Relaxed structures from a DFT study of N on O's site in amorphous In-Ga oxide (In:Ga = 2:1)

They can include metastable forms and reference structures, such as a clean host or a free molecule. Learned potentials proposed many of the starting structures, and made any amorphous part.

A periodic cell (Ga24In48NO107, charge -1), relaxed in HSE06:
180
Lattice="13.1928 0 0 0 13.1928 0 0 0 13.1928" pbc="T T T"
O 11.908 2.957 0.043
In 1.261 6.967 0.024
O 12.389 8.096 0.041
O 4.531 10.527 0.054
O 9.321 3.273 0.229
O 4.011 2.785 0.307
In 4.779 7.084 0.318
In 8.297 9.262 0.319
In 11.277 12.21 0.284
Ga 0.361 1.722 0.559
O 6.673 2.603 0.652
In 0.505 9.704 0.738
In 3.203 11.99 0.672
In 8.042 12.341 0.741
O 6.662 8.006 0.844
O 9.592 0.542 0.874
Ga 10.906 7.147 0.86
O 1.755 0.346 1.229
Ga 5.297 3.661 1.331
Ga 10.759 4.227 1.272
O 5.586 5.402 1.265
In 7.578 6.131 1.309
O 4.618 0.281 1.409
O 12.316 0.699 1.543
O 1.477 2.972 1.563
O 7.123 10.694 1.572
O 9.709 5.827 1.717
O 3.851 8.197 1.744
In 5.292 9.661 1.82
O 1.831 10.877 1.827
O 12.129 10.989 1.829
In 8.395 2.12 1.865
O 1.1 7.812 1.997
O 12.266 5.151 2.18
O 9.138 8.977 2.186
In 3.129 1.613 2.327
O 7.346 0.264 2.471
O 10.336 2.866 2.509
O 11.348 7.791 2.579
In 0.457 12.5 2.618
Ga 0.483 4.08 2.655
O 4.265 11.341 2.776
O 4.453 3.192 2.916
In 10.836 9.876 3.003
Ga 5.603 12.716 2.981
Ga 11.499 1.58 3.245
O 7.537 6.303 3.338
O 1.646 5.28 3.426
O 7.544 3.119 3.492
In 12.994 6.874 3.48
In 2.745 7.686 3.474
O 12.875 2.809 3.713
In 7.906 9.847 3.682
O 9.379 11.321 3.709
In 9.683 6.471 3.755
O 6.045 8.856 3.762
Ga 2.752 10.866 3.813
O 4.301 6.353 3.9
O 4.788 0.86 3.992
O 2.182 0.984 4.11
Ga 6.013 6.971 4.088
O 12.454 0.202 4.165
Ga 5.92 2.426 4.316
O 1.08 11.402 4.294
O 6.528 11.616 4.276
O 9.893 1.319 4.412
In 3.452 4.511 4.351
In 8.307 12.946 4.459
O 3.382 9.337 4.591
Ga 8.997 3.081 4.688
O 9.927 4.654 4.754
O 9.069 8.162 4.85
O 11.769 9.883 4.83
O 1.092 7.669 4.927
O 11.515 6.705 5.077
Ga 3.469 0.373 5.34
O 7.049 1.296 5.261
In 0.685 1.963 5.34
O 5.274 3.855 5.254
In 5.336 10.26 5.415
O 3.536 11.716 5.491
In 12.545 11.676 5.483
O 2.295 3.425 5.748
O 6.422 6.814 5.894
In 11.545 4.854 6.116
In 10.772 8.531 6.118
O 7.342 9.664 6.093
Ga 7.824 7.892 6.31
O 12.176 2.79 6.378
O 9.07 2.772 6.492
In 10.314 1.082 6.585
O 8.739 12.827 6.568
O 3.656 6.071 6.747
Ga 0.657 7.604 6.731
O 1.734 0.804 6.829
O 4.391 1.131 6.75
In 5.499 5.038 6.882
O 11.944 13.076 6.909
In 6.481 0.678 7.1
In 2.508 10.576 7.055
N 0.234 5.819 7.283
O 4.498 9.69 7.271
O 10.308 10.278 7.292
O 0.502 11.13 7.296
In 2.084 4.842 7.367
O 6.321 11.808 7.38
O 9.218 7.603 7.469
O 12.318 8.358 7.542
In 8.343 10.981 7.465
Ga 2.997 2.098 7.58
O 1.969 8.589 7.777
In 3.999 7.74 7.936
O 4.087 3.653 7.997
O 7.186 4.763 7.958
O 10.868 4.625 8.119
O 1.375 3.116 8.271
In 0.418 13.075 8.262
In 8.719 3.355 8.431
In 12.133 2.965 8.48
In 11.986 10.223 8.474
O 3.38 11.821 8.539
Ga 5.111 11.173 8.601
O 7.2 1.76 8.678
O 10.292 1.805 8.661
O 5.863 7.18 8.684
In 12.285 5.991 9.09
Ga 9.271 8.193 9.209
O 8.021 9.705 9.166
O 12.896 1.383 9.528
O 3.21 1.496 9.513
Ga 6.942 5.719 9.508
O 12.015 11.987 9.627
O 2.99 6.905 9.652
In 4.672 3.113 9.902
O 5.549 12.602 9.92
O 10.612 6.971 10.006
O 4.971 9.998 10.03
O 8.904 12.313 9.964
In 10.677 0.358 10.061
O 1.456 12.521 10.144
Ga 3.311 12.905 10.078
In 1.364 2.561 10.247
O 8.435 4.455 10.242
O 7.992 7.163 10.225
In 1.611 8.312 10.24
O 10.341 9.553 10.246
O 0.056 9.724 10.165
O 12.686 4.126 10.318
In 6.343 8.507 10.316
In 7.338 0.557 10.387
O 5.504 4.958 10.428
O 0.053 7.008 10.649
O 2.978 4.058 10.81
Ga 8.882 10.652 10.778
Ga 3.967 5.955 10.913
Ga 0.16 11.488 10.859
O 6.032 2.199 11.18
O 8.948 1.711 11.31
In 11.714 8.347 11.288
In 9.349 6.048 11.501
O 5.053 7.4 11.526
In 5.519 11.276 11.646
O 7.36 9.963 11.698
O 3.793 12.871 11.917
O 11.375 0.491 11.989
In 7.682 3.409 11.979
Ga 12.429 4.393 12.109
O 1.235 2.216 12.223
O 1.729 8.763 12.327
O 6.77 12.899 12.388
O 7.743 5.401 12.617
O 12.989 11.264 12.595
Ga 10.258 1.787 12.731
O 11.059 5.497 12.727
O 3.16 5.947 12.719
O 9.739 7.856 12.735
In 5.213 1.148 12.803
O 9.499 11.114 12.806
In 2.412 3.903 12.861
O 0.679 5.046 12.996
